Relaxed point defects in SiO2 (C2/m)

Each is one defect in a periodic cell, named by the atoms that it adds and removes. Nearby atoms may have rearranged, and its site needn't be the most stable one. Unless it was free, the lattice is the bulk crystal's, which may come from another functional.

One interstitial B atom (BO64Si32, charge -2, atomic moments summing to 0.4 μB), loosely relaxed in r2SCAN:
97
Lattice="7.8296 6.7744 7.517 -7.8296 6.7744 -7.517 -10.881 6.7744 7.4367" pbc="T T T"
O -7.269 8.615 -4.892
Si -5.734 5.099 -4.583
Si -5.734 8.229 -4.524
O -11.782 9.361 -4.228
O -5.659 6.661 -4.146
O -5.332 9.115 -3.238
O -10.016 8.586 -2.477
O -7.558 9.293 -1.86
Si -5.964 9.55 -1.818
O -3.117 11.707 -1.845
O -8.348 6.798 -1.46
O -5.674 11.111 -1.521
Si -8.803 8.361 -1.438
Si -4.432 12.035 -1.008
O -14.568 11.558 -0.753
O -5.27 4.981 -0.738
O -5.286 8.633 -0.668
O -9.257 8.775 0.034
O 0.114 1.559 0.124
O -4.171 11.685 0.562
Si -4.964 5.215 0.832
Si -14.219 11.812 0.825
Si -5.018 8.323 0.89
O -13.878 13.406 0.953
O -4.606 6.772 1.068
O -3.713 4.31 1.319
Si -10.003 8.322 1.407
O -3.787 9.219 1.43
O -13.029 10.936 1.36
Si -0.59 11.98 1.443
Si -0.591 1.459 1.549
O -11.266 9.238 1.613
O -1.835 10.967 1.613
O -15.625 11.572 1.638
O -1.858 2.451 1.687
O -6.281 4.807 1.68
O -6.366 8.673 1.716
Si -3.436 10.781 1.673
Si -3.446 2.769 1.763
O -1.106 13.485 1.802
Si -12.924 9.244 1.881
O 0.573 11.541 2.473
O -8.89 8.549 2.575
Si -7.294 5.169 2.891
Si -7.35 8.28 2.944
O -3.987 11.186 3.14
O -7.114 6.722 3.278
O -13.393 9.731 3.418
O -3.912 13.635 4.045
O -6.953 9.148 4.237
O 2.442 10.988 4.239
Si -3.676 12.089 4.436
Si -3.716 15.16 4.554
O -2.129 11.856 4.847
O -11.619 9.09 5.221
O -10.072 6.849 5.532
O 0.259 11.095 5.624
Si -7.552 17.507 5.65
Si -7.513 9.496 5.716
Si 1.834 10.764 5.715
O -4.635 11.686 5.669
O -4.751 15.468 5.741
O -9.106 17.926 5.669
O -9.097 9.285 5.78
O -7.365 15.905 5.842
Si -10.43 18.835 5.837
Si -10.418 8.377 5.981
O 4.612 8.953 6.018
O -7.174 11.049 6.005
Si -0.995 12.023 5.983
O 2.016 9.24 6.221
O 2.958 6.814 6.442
O -6.402 13.52 6.404
Si -5.972 11.98 6.559
Si -6.131 15.116 6.562
Si 3.298 8.366 6.718
O -6.786 8.521 6.777
O -1.58 11.515 7.388
O -10.906 18.722 7.385
O -5.693 11.582 8.088
O -6.057 15.614 8.055
Si -6.45 8.172 8.322
O 3.517 8.561 8.327
O -5.198 9.089 8.772
Si -2.134 11.935 8.848
O -2.477 13.504 8.803
O -7.77 8.533 9.212
Si -4.965 10.642 9.191
O -3.383 10.987 9.17
O -5.12 14.303 9.792
O -0.976 11.644 9.939
O -5.554 10.823 10.667
B -5.344 13.809 11.095
O 0.889 11.069 11.699
Si -5.213 12.017 11.773
Si -5.29 15.427 12.14
O -3.732 11.499 12.381

One interstitial B atom (BO64Si32, atomic moments summing to 0.7 μB), loosely relaxed in r2SCAN:
97
Lattice="7.8296 6.7744 7.517 -7.8296 6.7744 -7.517 -10.881 6.7744 7.4367" pbc="T T T"
O -7.223 8.734 -5.033
Si -5.718 5.2 -4.575
Si -5.709 8.371 -4.586
O -5.605 6.786 -4.278
O -11.84 9.217 -4.306
O -5.353 9.209 -3.255
O -5.356 4.366 -3.243
O -9.996 8.488 -2.598
O -7.573 9.208 -1.889
Si -5.998 9.521 -1.806
O -3.225 11.51 -1.757
Si -8.847 8.323 -1.48
O -8.416 6.761 -1.356
O -5.772 11.078 -1.402
Si -4.525 11.981 -0.905
O -14.586 11.678 -0.758
O -5.291 4.963 -0.689
O -5.28 8.584 -0.7
O -9.394 8.867 -0.067
O -0.06 1.592 -0.009
O -0.049 11.96 0.014
O -4.211 11.745 0.662
Si -14.281 11.991 0.794
Si -4.994 5.232 0.875
Si -4.983 8.32 0.865
O -13.968 13.546 0.982
O -4.584 6.775 1.083
Si -9.965 8.347 1.348
O -12.966 11.188 1.267
O -3.772 4.302 1.374
O -3.753 9.243 1.36
Si -0.6 1.531 1.504
Si -0.605 12.038 1.52
O -1.853 2.524 1.683
Si -3.451 2.76 1.731
O -6.333 4.874 1.712
O -6.321 8.691 1.702
O -11.256 9.219 1.726
Si -12.807 9.635 1.689
Si -3.455 10.786 1.734
O -1.862 11.052 1.696
O -15.579 11.572 1.677
O -1.078 13.562 1.83
O -8.844 8.565 2.489
O 0.591 11.614 2.515
Si -7.314 5.243 2.94
Si -7.309 8.329 2.927
O -13.433 9.536 3.189
O -4.019 11.076 3.219
O -7.091 6.787 3.352
O -3.979 13.533 4.083
O -6.98 9.261 4.195
Si -3.72 11.998 4.507
Si -3.714 15.069 4.498
O -11.554 8.9 4.942
O -2.174 11.801 4.934
O -10.085 6.762 5.527
O 0.25 11.082 5.643
O -9.111 9.233 5.745
Si -7.536 9.561 5.68
Si 1.833 10.799 5.717
O -4.688 11.619 5.745
O -4.677 15.455 5.736
Si -7.535 17.53 5.687
O 4.627 8.788 5.765
O -9.113 17.844 5.766
Si -10.406 8.31 5.917
Si -10.409 18.768 5.935
O -7.27 11.118 6.019
Si -1.021 11.973 6.047
O -7.261 15.966 5.987
O 2.081 9.242 6.104
O 2.989 6.77 6.359
O -6.37 13.544 6.477
Si 3.317 8.332 6.608
Si -6.026 11.976 6.6
Si -6.022 15.112 6.585
O -6.762 8.619 6.74
O -1.563 11.444 7.468
O -5.795 11.571 8.144
O -5.802 15.538 8.123
O 3.631 8.572 8.174
Si -6.445 8.325 8.295
O -5.124 9.133 8.747
O -2.479 13.55 8.716
Si -2.136 11.979 8.877
O -7.729 8.764 9.188
Si -4.97 10.675 9.207
O -3.424 11.108 9.263
O -4.976 13.571 9.92
O -1.021 11.777 10.025
O -5.592 10.743 10.712
B -5.214 13.524 11.155
O 0.847 11.092 11.726
Si -5.239 11.682 11.979
Si -5.235 15.379 11.971
O -3.736 11.392 12.496

One interstitial B atom (BO64Si32, charge +2, atomic moments summing to 0.5 μB), loosely relaxed in r2SCAN:
97
Lattice="7.8296 6.7744 7.517 -7.8296 6.7744 -7.517 -10.881 6.7744 7.4367" pbc="T T T"
O -7.393 8.487 -4.739
Si -5.733 5.204 -4.607
Si -5.808 8.286 -4.522
O -5.385 6.777 -4.323
O -11.801 9.257 -4.272
O -5.302 9.213 -3.336
O -9.863 8.601 -2.659
O -7.475 9.302 -1.85
Si -5.889 9.58 -1.83
O -8.219 6.766 -1.677
O -2.969 11.762 -1.66
Si -8.712 8.31 -1.563
O -5.543 11.123 -1.554
Si -4.386 12.053 -0.916
O -14.546 11.802 -0.793
O -5.214 4.985 -0.743
O -5.21 8.645 -0.705
O -9.304 8.559 -0.091
O -0.013 11.615 -0.003
O -4.197 11.737 0.654
Si -4.995 5.256 0.834
Si -14.346 11.992 0.797
Si -4.978 8.353 0.873
O -4.629 6.801 1.074
O -14.094 13.576 1.09
Si -9.983 8.292 1.336
O -3.775 4.354 1.396
O -3.757 9.251 1.418
O -13.088 11.161 1.353
Si -0.627 11.991 1.43
O -1.11 13.57 1.354
Si -0.671 1.526 1.634
O -6.365 4.859 1.612
O -11.143 9.368 1.604
O -15.702 11.543 1.57
O -1.853 2.565 1.664
O -6.325 8.738 1.717
Si -12.724 9.628 1.72
Si -3.479 2.819 1.754
Si -3.477 10.799 1.759
O -1.881 11.075 1.76
O -8.866 8.493 2.485
O 0.526 11.876 2.547
Si -7.303 5.212 2.874
Si -7.327 8.278 2.888
O -4.053 11.139 3.228
O -7.056 6.754 3.307
O -13.17 9.358 3.259
O -3.832 13.584 4.138
O -7.151 9.168 4.242
O 2.427 11.133 4.221
Si -3.629 12.026 4.501
Si -3.599 15.131 4.53
O -2.086 11.747 4.871
O -11.383 8.82 5.159
Si -7.29 9.611 5.736
Si 1.873 10.795 5.708
O 0.281 11.009 5.738
Si -7.412 17.566 5.651
O -9.008 17.792 5.706
O 4.788 8.785 5.848
O -4.571 11.649 5.767
O -4.504 15.497 5.82
O -9.837 6.745 5.979
O -7.142 11.17 5.976
Si -0.943 12.012 5.979
Si -10.286 18.683 5.985
Si -10.267 8.253 6.105
O 2.203 9.257 6.051
O -7.076 16.05 6.055
O 3.054 6.819 6.377
O -8.878 9.229 6.362
O -6.272 13.603 6.409
Si 3.407 8.364 6.62
Si -5.905 12.062 6.574
Si -5.873 15.147 6.622
O -6.457 8.722 6.788
O -1.577 11.759 7.436
O -10.504 8.696 7.742
B -9.174 9.424 7.849
O -5.751 11.659 8.124
O 3.647 8.617 8.198
O -5.668 15.424 8.205
Si -6.479 8.342 8.35
O -8.192 8.704 8.819
Si -2.189 12.015 8.896
O -2.742 13.551 8.961
O -5.51 9.273 9.19
O -3.421 10.999 9.178
Si -5.018 10.836 9.298
O -1.033 11.787 10.005
O -5.564 11.328 10.723
O 0.917 11.085 11.668
O -5.106 13.696 11.715
Si -5.087 12.113 12.035
Si -5.08 15.252 12.082
O -3.558 11.701 12.364

One interstitial S atom (O64SSi32, charge -2), loosely relaxed in r2SCAN:
97
Lattice="7.8296 6.7744 7.517 -7.8296 6.7744 -7.517 -10.881 6.7744 7.4367" pbc="T T T"
O -7.279 8.716 -5.088
Si -5.776 5.209 -4.598
Si -5.772 8.369 -4.614
O -5.659 6.79 -4.284
O -5.432 9.208 -3.282
O -10.012 8.591 -2.612
O -7.614 9.299 -1.861
O -3.22 11.436 -1.853
Si -6.02 9.569 -1.825
O -8.336 6.761 -1.699
Si -8.829 8.303 -1.554
O -5.773 11.109 -1.426
Si -4.452 11.985 -1.005
O -5.336 4.923 -0.695
O -5.334 8.596 -0.719
O -14.586 11.646 -0.741
O -9.348 8.571 -0.063
O -4.208 11.733 0.595
Si -4.992 8.325 0.833
Si -14.302 11.985 0.813
Si -5.004 5.22 0.853
O -4.594 6.772 1.023
O -14.002 13.55 0.958
O -3.747 9.231 1.317
O -13.003 11.202 1.335
Si -0.617 1.531 1.38
O -3.767 4.315 1.359
Si -9.98 8.317 1.403
Si -0.619 12.031 1.394
O -1.863 2.526 1.622
O -11.168 9.351 1.622
O -1.863 11.036 1.648
Si -3.458 2.75 1.655
O -6.316 4.882 1.739
O -6.293 8.686 1.728
Si -3.455 10.791 1.66
O -15.619 11.587 1.672
O -1.095 13.557 1.687
Si -12.762 9.646 1.774
O -8.809 8.558 2.489
O 0.546 11.633 2.451
Si -7.296 5.247 2.972
Si -7.285 8.332 2.955
O -4.02 15.961 3.139
O -4.02 11.085 3.153
O -13.28 9.443 3.251
O -7.052 6.791 3.385
O -3.89 13.526 4.073
O -6.957 9.283 4.21
O 2.391 11.154 4.256
Si -3.715 11.971 4.464
Si -3.707 15.084 4.452
O -11.46 8.773 4.721
O -2.194 11.693 4.935
O -9.817 6.76 5.606
O 4.62 8.866 5.653
O -9.117 9.277 5.713
Si -7.553 9.585 5.693
Si 1.806 10.746 5.701
O 0.209 10.997 5.681
O -4.716 11.604 5.671
O -4.695 15.461 5.666
Si -7.553 17.51 5.703
O -9.123 17.793 5.736
Si -10.403 8.272 5.809
Si -10.408 18.8 5.823
O -7.271 11.144 6.047
Si -1.005 11.997 5.982
O -7.251 15.948 6.022
O 2.064 9.199 6.056
O 2.999 6.769 6.328
Si 3.381 8.329 6.496
O -6.315 13.545 6.502
Si -5.994 11.968 6.618
Si -5.983 15.12 6.607
O -6.751 8.662 6.753
O -10.937 8.443 7.333
O -10.938 18.65 7.35
O -1.511 11.749 7.481
O 3.616 8.602 8.093
O -5.688 11.55 8.131
O -5.681 15.552 8.117
Si -6.468 8.34 8.312
O -5.167 9.124 8.829
Si -2.156 12.021 8.937
O -2.668 13.557 8.996
O -7.786 8.751 9.167
O -3.345 10.989 9.158
Si -4.935 10.674 9.297
O -0.995 11.795 10.038
S -6.05 13.532 10.572
O -5.452 10.846 10.78
O 0.868 11.079 11.746
Si -5.209 12.112 11.984
Si -5.204 14.956 11.974
O -3.638 11.513 12.26
O -4.859 13.536 12.93

One interstitial S atom (O64SSi32), loosely relaxed in r2SCAN:
97
Lattice="7.8296 6.7744 7.517 -7.8296 6.7744 -7.517 -10.881 6.7744 7.4367" pbc="T T T"
O -7.101 8.817 -5.205
Si -5.629 8.509 -4.631
Si -5.738 5.389 -4.438
O -5.519 6.964 -4.183
O -5.341 9.414 -3.312
O -5.437 4.583 -3.087
O -9.875 8.5 -2.675
O -7.308 8.262 -2.077
Si -6.085 9.289 -1.874
O -3.322 11.458 -1.755
Si -8.806 7.954 -1.604
O -5.907 12.161 -1.375
S -7.099 11.029 -1.206
O -5.054 8.741 -0.755
Si -4.388 12.214 -0.798
O -14.725 11.684 -0.61
O -5.229 4.757 -0.502
O -9.091 8.669 -0.187
O -0.021 11.797 0.124
O -4.255 11.649 0.703
Si -4.843 8.377 0.814
Si -14.301 12.011 0.911
Si -4.968 5.248 1.014
O -4.578 6.806 0.981
O -13.843 13.558 1.033
Si -9.784 8.384 1.247
O -3.549 9.2 1.332
O -13.055 11.079 1.346
Si -0.531 1.686 1.382
O -11.044 9.364 1.444
Si -12.649 9.526 1.526
Si -0.608 12.157 1.575
O -1.685 2.763 1.706
O -6.147 8.791 1.691
O -1.055 13.719 1.669
Si -3.288 2.936 1.769
O -3.749 4.486 1.772
O -6.351 4.977 1.809
Si -3.427 10.752 1.775
O -15.59 11.705 1.843
O -1.888 11.226 1.857
O -8.692 8.678 2.394
O 0.555 11.874 2.659
Si -7.169 8.468 2.901
O -3.872 15.68 3.035
Si -7.288 5.391 3.054
O -4.089 10.895 3.243
O -7 6.939 3.395
O -3.537 13.258 4.139
O -6.874 9.402 4.183
O -6.964 4.495 4.34
Si -3.535 14.856 4.369
Si -3.669 11.704 4.57
O -11.3 8.497 4.654
O -2.275 11.086 5.13
O -4.625 15.24 5.487
O 4.956 8.982 5.551
O -8.983 9.109 5.707
Si -7.434 9.527 5.697
O -4.768 11.554 5.735
O -9.855 6.634 5.796
Si 1.873 10.728 5.815
Si -7.555 17.544 5.753
O -9.168 17.657 5.786
Si -10.281 8.196 5.865
O 2.335 9.176 5.885
O 0.264 10.813 5.888
O -7.141 15.997 5.929
O -1.023 13.142 6.036
Si -10.394 18.671 6.038
O -7.306 11.064 6.183
Si -1.135 11.55 6.176
O -6.445 13.519 6.341
Si -5.937 15.044 6.406
Si 3.709 8.57 6.489
O 3.747 6.991 6.635
Si -6.054 11.985 6.616
O -6.595 8.586 6.722
O -11.009 8.538 7.261
O -1.566 11.276 7.704
O -5.532 15.404 7.915
O 3.871 9.108 7.976
O -5.707 11.77 8.181
Si -6.321 8.347 8.302
O -5.091 9.276 8.808
O -2.444 13.605 8.767
Si -2.113 12.033 9.02
O -7.623 8.812 9.147
Si -4.979 10.828 9.281
O -3.443 11.263 9.462
O -1.011 11.94 10.189
O -5.366 15.765 10.452
O -5.655 11.04 10.734
O -5.369 13.467 11.751
Si -5.036 15.048 11.842
Si -5.294 11.879 12.064
O -3.797 11.531 12.579

One interstitial S atom (O64SSi32, charge +2), loosely relaxed in r2SCAN:
97
Lattice="7.8296 6.7744 7.517 -7.8296 6.7744 -7.517 -10.881 6.7744 7.4367" pbc="T T T"
O -7.221 8.665 -4.975
Si -5.703 8.266 -4.63
Si -5.721 5.164 -4.533
O -11.766 9.313 -4.312
O -5.588 6.742 -4.153
O -5.339 9.153 -3.279
O -9.925 8.721 -2.549
O -3.352 11.504 -1.902
Si -5.733 9.366 -1.799
O -8.215 6.873 -1.611
O -7.477 9.419 -1.591
Si -8.888 8.304 -1.43
O -5.838 11.055 -1.415
Si -4.427 12.064 -0.876
S -7.493 10.979 -0.832
O -14.655 11.759 -0.756
O -5.246 5.054 -0.708
O -5.064 8.579 -0.639
O -9.318 8.745 0.028
O -4.208 11.622 0.625
Si -14.315 11.99 0.802
Si -4.925 5.208 0.869
Si -4.875 8.275 0.988
O -13.87 13.522 1.03
O -4.502 6.742 1.151
O -3.68 4.274 1.265
O -13.115 11.04 1.306
Si -0.543 1.524 1.452
Si -9.947 8.369 1.51
O -3.68 9.209 1.49
Si -0.541 12.009 1.504
O -1.777 2.517 1.688
Si -3.367 2.763 1.711
O -6.24 4.815 1.719
O -6.284 8.673 1.663
O -11.187 9.337 1.743
Si -12.799 9.514 1.702
O -1.824 11.051 1.66
O -15.646 11.631 1.657
O -1.033 13.545 1.695
Si -3.388 10.768 1.773
O -8.763 8.645 2.551
O 0.566 11.631 2.612
Si -7.24 5.196 2.933
Si -7.231 8.315 2.948
O -3.975 11.185 3.201
O -7.042 6.76 3.294
O -3.776 13.633 4.096
O -6.826 9.215 4.208
O 2.521 11.076 4.28
Si -3.614 12.076 4.493
Si -3.652 15.184 4.492
O -11.503 8.613 4.895
O -2.059 11.84 4.88
O -9.043 9.237 5.639
O -9.858 6.715 5.675
Si -7.454 9.524 5.671
Si 1.904 10.818 5.746
O 0.317 11.096 5.696
O -4.574 11.682 5.717
O -4.62 15.519 5.724
Si -7.517 17.536 5.688
O -9.119 17.739 5.654
O 4.682 8.635 5.762
Si -10.292 8.263 5.906
O -7.15 11.067 6.025
Si -0.915 12.059 5.98
Si -10.335 18.738 5.953
O -7.184 16.012 6.092
O 2.159 9.284 6.197
O -6.335 13.551 6.295
O 2.893 6.774 6.443
Si -5.945 12.01 6.534
Si 3.375 8.338 6.647
Si -5.956 15.089 6.562
O -6.743 8.554 6.751
O -10.808 8.459 7.421
O -1.507 11.832 7.442
O -10.795 18.591 7.484
O -5.664 11.742 8.101
O -5.616 15.291 8.127
O 3.728 8.504 8.209
Si -6.404 8.291 8.301
O -5.185 9.225 8.786
Si -2.094 12.044 8.927
O -2.574 13.599 9.033
O -7.733 8.669 9.175
Si -4.924 10.773 9.158
O -3.341 11.075 9.178
O -0.942 11.727 9.997
O -5.53 11.054 10.637
O -5.563 15.928 10.677
O 0.916 11.075 11.739
O -5.377 13.489 11.658
Si -5.228 11.918 11.946
Si -5.192 15.067 11.979
O -3.781 11.582 12.545

One interstitial S atom (O64SSi32, charge -1, atomic moments summing to 0.6 μB), loosely relaxed in r2SCAN:
97
Lattice="7.8296 6.7744 7.517 -7.8296 6.7744 -7.517 -10.881 6.7744 7.4367" pbc="T T T"
O -7.253 8.577 -5.088
Si -5.691 5.286 -4.517
Si -5.76 8.393 -4.498
O -5.54 6.83 -4.105
O -5.42 9.364 -3.292
O -10.045 8.297 -2.658
O -7.572 8.892 -2.25
Si -6.14 9.757 -1.827
Si -8.791 8.111 -1.648
O -2.637 12.058 -1.565
O -8.394 6.54 -1.54
S -7.478 11.43 -1.503
O -4.865 10.823 -1.433
Si -4.103 12.055 -0.85
O -14.55 11.743 -0.69
O -5.386 4.818 -0.626
O -5.727 8.661 -0.606
O -9.241 8.605 -0.17
O -0.119 11.681 -0.058
O -0.275 1.843 -0.048
Si -5.025 8.364 0.789
O -3.895 11.941 0.76
Si -4.974 5.273 0.866
O -4.512 6.815 0.855
Si -14.215 12.041 0.863
O -3.743 9.311 1.128
O -13.84 13.589 1.053
Si -9.828 8.307 1.291
O -12.933 11.153 1.285
O -3.784 4.327 1.437
Si -0.67 1.517 1.478
Si -0.596 11.978 1.456
O -11.072 9.291 1.573
Si -12.646 9.606 1.644
O -1.134 13.508 1.589
Si -3.472 2.763 1.732
Si -3.368 10.758 1.732
O -1.887 2.506 1.835
O -6.266 5.073 1.818
O -15.5 11.663 1.77
O -1.756 10.932 1.855
O -6.091 8.601 1.989
O -8.71 8.587 2.417
O 0.651 11.759 2.452
Si -7.266 5.295 3.053
Si -7.247 8.341 3.056
O -13.2 9.359 3.14
O -4.026 10.913 3.21
O -4.108 15.86 3.152
O -7.173 6.813 3.592
O -4.017 13.381 4.05
O -7.036 9.328 4.311
O 2.41 11.148 4.296
Si -3.746 14.932 4.422
Si -3.763 11.848 4.498
O -11.382 8.511 4.822
O -2.254 11.57 4.997
O 4.776 8.649 5.654
Si 1.8 10.692 5.716
O 0.19 10.816 5.685
O -4.764 11.524 5.728
O -4.679 15.385 5.662
Si -7.552 9.594 5.813
Si -7.456 17.559 5.755
O -9.038 17.827 5.782
O -9.141 9.357 5.879
Si -10.348 8.321 6.043
O 2.193 9.147 5.961
Si -1.045 11.788 6.042
Si -10.264 18.836 6
O -9.728 6.82 6.08
O -7.195 16.008 6.112
O -7.295 11.131 6.228
O 3.064 6.735 6.379
Si 3.441 8.29 6.512
O -6.378 13.54 6.455
Si -5.961 15.085 6.591
Si -6.005 11.991 6.662
O -6.745 8.631 6.83
O -1.537 11.445 7.538
O 3.715 8.656 8.06
O -5.607 15.418 8.128
O -5.64 11.751 8.218
Si -6.46 8.351 8.4
O -5.232 9.258 8.931
O -2.5 13.531 8.887
Si -2.08 11.963 8.961
O -7.795 8.701 9.218
Si -4.937 10.793 9.321
O -3.351 11.057 9.326
O -0.943 11.753 10.083
O -5.48 11.094 10.818
O -5.28 13.614 11.32
O 0.944 11.087 11.791
Si -4.995 12.145 11.946
Si -5.092 15.12 11.873
O -3.414 11.931 12.242

One interstitial S atom (O64SSi32, charge +1, atomic moments summing to 0.7 μB), loosely relaxed in r2SCAN:
97
Lattice="7.8296 6.7744 7.517 -7.8296 6.7744 -7.517 -10.881 6.7744 7.4367" pbc="T T T"
O -7.294 8.576 -4.868
Si -5.636 5.118 -4.603
Si -5.747 8.2 -4.6
O -5.575 6.672 -4.158
O -5.212 9.096 -3.354
O -10.194 8.301 -2.622
O -7.806 8.921 -2.043
Si -5.379 9.702 -1.909
S -7.469 10.445 -1.886
O -4.603 11.048 -1.737
Si -9.138 8.077 -1.468
O -8.518 6.622 -1.31
O -14.438 11.758 -0.763
Si -3.949 12.221 -0.85
O -5.292 4.899 -0.717
O -5.309 8.683 -0.692
O -9.483 8.765 -0.074
O -0.148 11.554 -0.139
O -0.114 2.074 0.116
O -3.927 11.815 0.702
Si -4.951 5.216 0.832
Si -14.131 12.038 0.796
Si -4.928 8.322 0.867
O -4.525 6.772 0.951
O -13.789 13.593 1.008
O -3.686 9.253 1.294
O -12.851 11.161 1.25
O -3.73 4.304 1.389
Si -9.947 8.255 1.41
Si -0.527 11.918 1.385
Si -0.623 1.533 1.54
O -0.946 13.491 1.494
O -6.272 4.907 1.709
Si -12.734 9.625 1.73
O -15.411 11.603 1.698
Si -3.486 2.75 1.775
O -6.226 8.648 1.767
O -11.196 9.156 1.811
Si -3.341 10.753 1.79
O -1.921 2.392 1.945
O -1.752 10.986 1.867
O 0.722 11.588 2.342
O -8.756 8.497 2.452
Si -7.242 5.206 2.963
Si -7.242 8.289 2.98
O -13.32 9.52 3.233
O -4.033 10.972 3.235
O -4.188 15.96 3.198
O -7.051 6.749 3.418
O -4.136 13.439 4.001
O -6.968 9.25 4.238
O 2.451 11.008 4.234
Si -3.922 14.975 4.436
Si -3.795 11.937 4.509
O -11.474 8.692 4.995
O -2.249 11.745 4.957
O 0.222 11.004 5.633
O 4.666 8.692 5.693
Si -7.489 9.582 5.736
Si 1.817 10.734 5.692
O -4.783 15.398 5.722
Si -7.424 17.595 5.718
O -8.973 17.995 5.738
O -9.071 9.324 5.812
O -4.723 11.637 5.792
O 5.331 5.583 5.989
Si -10.269 18.886 5.987
Si -10.36 8.436 6.131
O 2.085 9.189 6.087
O -7.254 11.132 6.106
Si -1.087 11.816 6.069
O -7.274 16.045 6.15
O -9.879 6.891 6.22
O 3 6.772 6.448
O -6.466 13.561 6.526
Si 3.362 8.345 6.58
Si -6.039 12.019 6.673
Si -6.071 15.109 6.669
O -6.646 8.681 6.788
O -1.606 11.32 7.505
O 3.689 8.616 8.134
O -5.732 11.728 8.233
O -5.703 15.453 8.203
Si -6.463 8.333 8.353
O -2.5 13.462 8.793
Si -2.115 11.882 8.937
O -7.92 8.53 9.052
O -5.389 9.284 9.089
O -3.42 11.044 9.336
Si -5.017 10.827 9.372
O -0.943 11.718 10.028
O -5.519 11.243 10.868
O -5.207 13.782 11.293
O 0.964 11.038 11.731
Si -4.923 12.321 11.919
Si -5.143 15.27 11.941
O -3.36 12.019 12.177

One interstitial Fe atom (FeO64Si32, charge +1, atomic moments summing to 3 μB), loosely relaxed in r2SCAN:
97
Lattice="7.8296 6.7744 7.517 -7.8296 6.7744 -7.517 -10.881 6.7744 7.4367" pbc="T T T"
O -7.177 8.839 -5.144
Si -5.75 5.235 -4.554
Si -5.686 8.386 -4.586
O -11.777 9.237 -4.329
O -5.718 6.825 -4.236
Fe -8.594 9.73 -3.792
O -5.406 9.24 -3.252
O -5.349 4.427 -3.226
O -10 8.837 -2.44
O -7.618 9.358 -1.885
Si -5.979 9.58 -1.784
O -3.151 11.647 -1.812
O -8.385 6.813 -1.721
Si -8.811 8.33 -1.418
O -5.698 11.121 -1.422
Si -4.457 12.059 -0.953
O -5.187 5.051 -0.675
O -5.37 8.584 -0.681
O -14.637 11.77 -0.743
O -9.219 8.561 0.094
O -4.159 11.83 0.614
Si -14.29 12.021 0.812
Si -4.894 5.286 0.892
Si -4.987 8.359 0.884
O -13.853 13.552 1.041
O -4.521 6.835 1.115
O -3.775 9.325 1.316
O -13.063 11.086 1.27
Si -0.54 1.553 1.359
O -3.653 4.349 1.365
Si -9.928 8.319 1.533
Si -0.557 12.012 1.456
Si -3.374 2.806 1.721
O -6.201 4.873 1.749
O -6.319 8.703 1.732
O -11.169 9.318 1.665
Si -12.766 9.552 1.656
Si -3.44 10.858 1.687
O -1.845 11.087 1.66
O -15.61 11.678 1.688
O -0.967 13.586 1.668
O -1.735 2.583 1.823
O 0.57 11.619 2.537
O -8.807 8.609 2.648
Si -7.207 5.224 2.964
Si -7.25 8.332 2.999
O -13.379 9.24 3.115
O -3.996 11.199 3.162
O -7.034 6.777 3.369
O -3.633 13.598 4.173
O -6.859 9.244 4.259
Si -3.6 12.008 4.491
Si -3.664 15.159 4.522
O -11.427 8.619 4.727
O -2.091 11.621 4.921
O -9.094 17.808 5.646
O -9.798 6.789 5.74
O 4.795 8.7 5.721
O -9.066 9.32 5.715
Si -7.468 9.553 5.721
O -4.624 11.675 5.683
O -4.71 15.501 5.674
Si -7.504 17.56 5.695
Si -10.307 8.321 5.841
Si 1.922 10.859 5.765
O 0.328 11.091 5.79
Si -10.314 18.805 5.912
Si -0.962 12.011 6.002
O 2.251 9.323 6.133
O -7.169 11.085 6.11
O -7.242 16.02 6.101
O 2.996 6.833 6.34
O -6.377 13.552 6.332
Si 3.462 8.358 6.568
Si -5.941 12.021 6.563
Si -6.011 15.096 6.562
O -6.761 8.561 6.781
O -11.02 8.553 7.281
O -10.854 18.611 7.414
O -1.541 11.827 7.481
O 3.845 8.588 8.133
O -5.587 11.772 8.117
O -5.642 15.339 8.108
Si -6.391 8.321 8.328
O -5.159 9.247 8.785
Si -2.087 12.029 8.979
O -2.608 13.561 9.141
O -7.689 8.729 9.218
Si -4.895 10.785 9.196
O -3.305 11.029 9.249
O -0.899 11.727 10.019
O -5.532 11.077 10.653
O -5.358 13.549 11.525
O 0.962 11.078 11.755
Si -5.193 11.995 11.929
Si -5.152 15.105 11.893
O -3.674 11.717 12.394
